Relaxed crystal structures

Ca3NpN4 (I4/mmm), relaxed in r2SCAN:
{"group": "I4/mmm", "cell": {"a": 4.859, "c": 9.856}, "sites": [["Ca", "2a", 0, 0, 0], ["Ca", "4d", 0, 0.5, 0.25], ["Np", "2b", 0, 0, 0.5], ["N", "4c", 0, 0.5, 0], ["N", "4e", 0, 0, 0.3]]}

Li2NpN2 (P-3m1), relaxed in r2SCAN:
{"group": "P-3m1", "cell": {"a": 3.5, "c": 5.503}, "sites": [["Np", "1a", 0, 0, 0], ["N", "2d", "1/3", "2/3", 0.228], ["Li", "2d", "1/3", "2/3", 0.6056]]}

CaNp2B6 (P6/mmm), relaxed in r2SCAN:
{"group": "P6/mmm", "cell": {"a": 5.579, "c": 3.996}, "sites": [["Ca", "1a", 0, 0, 0], ["Np", "2c", "1/3", "2/3", 0], ["B", "6k", 0.3334, 0, 0.5]]}

CaB2 (P6/mmm), no spin, relaxed in r2SCAN:
{"group": "P6/mmm", "cell": {"a": 3.22, "c": 4.071}, "sites": [["Ca", "1a", 0, 0, 0], ["B", "2d", "1/3", "2/3", 0.5]]}

Ca2NpSnN (P4/mmm), relaxed in r2SCAN:
{"group": "P4/mmm", "cell": {"a": 4.889, "c": 4.867}, "sites": [["Sn", "1a", 0, 0, 0], ["N", "1d", 0.5, 0.5, 0.5], ["Np", "1c", 0.5, 0.5, 0], ["Ca", "2e", 0, 0.5, 0.5]]}

CaNp2B6 (Cmmm), relaxed in r2SCAN:
{"group": "Cmmm", "cell": {"a": 3.212, "b": 16.585, "c": 4.017}, "sites": [["Ca", "2a", 0, 0, 0], ["Np", "4i", 0, 0.3315, 0], ["B", "4j", 0, 0.1107, 0.5], ["B", "4j", 0, 0.2219, 0.5], ["B", "4j", 0, 0.4445, 0.5]]}

CaNpAl4 (F-43m), relaxed in r2SCAN:
{"group": "F-43m", "cell": {"a": 7.935}, "sites": [["Ca", "4a", 0, 0, 0], ["Np", "4c", 0.25, 0.25, 0.25], ["Al", "16e", 0.6246, 0.6246, 0.6246]]}

Be4NpN4 (I4/m), relaxed in r2SCAN:
{"group": "I4/m", "cell": {"a": 7.179, "c": 2.938}, "sites": [["Np", "2a", 0, 0, 0], ["Be", "8h", 0.1784, 0.356, 0], ["N", "8h", 0.4131, 0.2393, 0]]}

CaLu3N3 (Pm-3m), no spin, relaxed in r2SCAN:
{"group": "Pm-3m", "cell": {"a": 4.789}, "sites": [["Ca", "1a", 0, 0, 0], ["Lu", "3c", 0, 0.5, 0.5], ["N", "3d", 0.5, 0, 0]]}
